Computed properties of TiTa2Pt (Ama2)

TiTa2Pt was modelled from TiNb2Pt (Ama2; itself a constructed crystal) by replacing Nb by Ta.

Method
The DFT code relaxed the cell in r2SCAN, with the DFT code's soft PAW datasets, plane waves to 500 eV, Gaussian smearing of 0.1 eV. A copy was also relaxed with the hybrid HSE06.

Computing times, on virtual CPUs of a shared AMD EPYC server
Method | k-points | One run
r2SCAN | 8×8×8 | 2 min on 1 CPU
r2SCAN+SOC | 8×8×8 | 2.6 min on 2 CPUs
HSE06 | 7×7×7 | 60 s on 8 CPUs
HISS | 7×7×7 | 61 s on 8 CPUs
One run is the wall time to compute the 8-atom cell from scratch, at fixed geometry with those k-points, plus any analysis of its bands, orbitals and charges, which differs between methods.

The resistivity is only the part that phonons cause in a perfect, ordered crystal, by the Boltzmann equation with harmonic phonons and no thermal expansion. In tests, half of 74 compounds measured 1.1 to 2 times r2SCAN's value, or 1.2 to 2.1 times PBEsol's, in part from their defects. A quarter measured more, carbides often several times as much, and a few about a third less than was computed. Spin-orbit coupling is left out, and can matter with Pt or Ta: in tests with Ta, W, Re, Ir and Pt, leaving it out put the resistivity 4 to 36% low. The mean over directions is the inverse of the mean conductivity, and is near a polycrystal's value. HSE06 tends to make a metal's bands too wide and its moments too large, so a GGA is often nearer to measurement.

Structure
The crystal is orthorhombic (Ama2). Its primitive cell in fractional coordinates:
a, b, c = 5.148, 5.096, 5.096 Å; α, β, γ = 90.11°, 90°, 90°
Ti 0.25 0.1252 0.8767
Ti 0.75 0.8767 0.1252
Ta 0 0.3739 0.3739
Ta 0.5 0.3739 0.3739
Ta 0.25 0.6246 0.8762
Ta 0.75 0.8762 0.6246
Pt 0.25 0.878 0.3737
Pt 0.75 0.3737 0.878

Properties
Method | Formation energy (eV/atom) | Volume per atom (Å³) | Resistivity from phonons at 300 K (mean over directions), in μΩ cm
r2SCAN | −0.584 | 16.71 | 28.8
HSE06 | −0.634 | 16.65 | n/a

It has no band gap in r2SCAN, and the states at the Fermi level are mainly Ta d and Ti d. It has none in HSE06 or HISS either.

Stability
At 0 K, r2SCAN finds no imaginary vibration in a supercell of 64 atoms.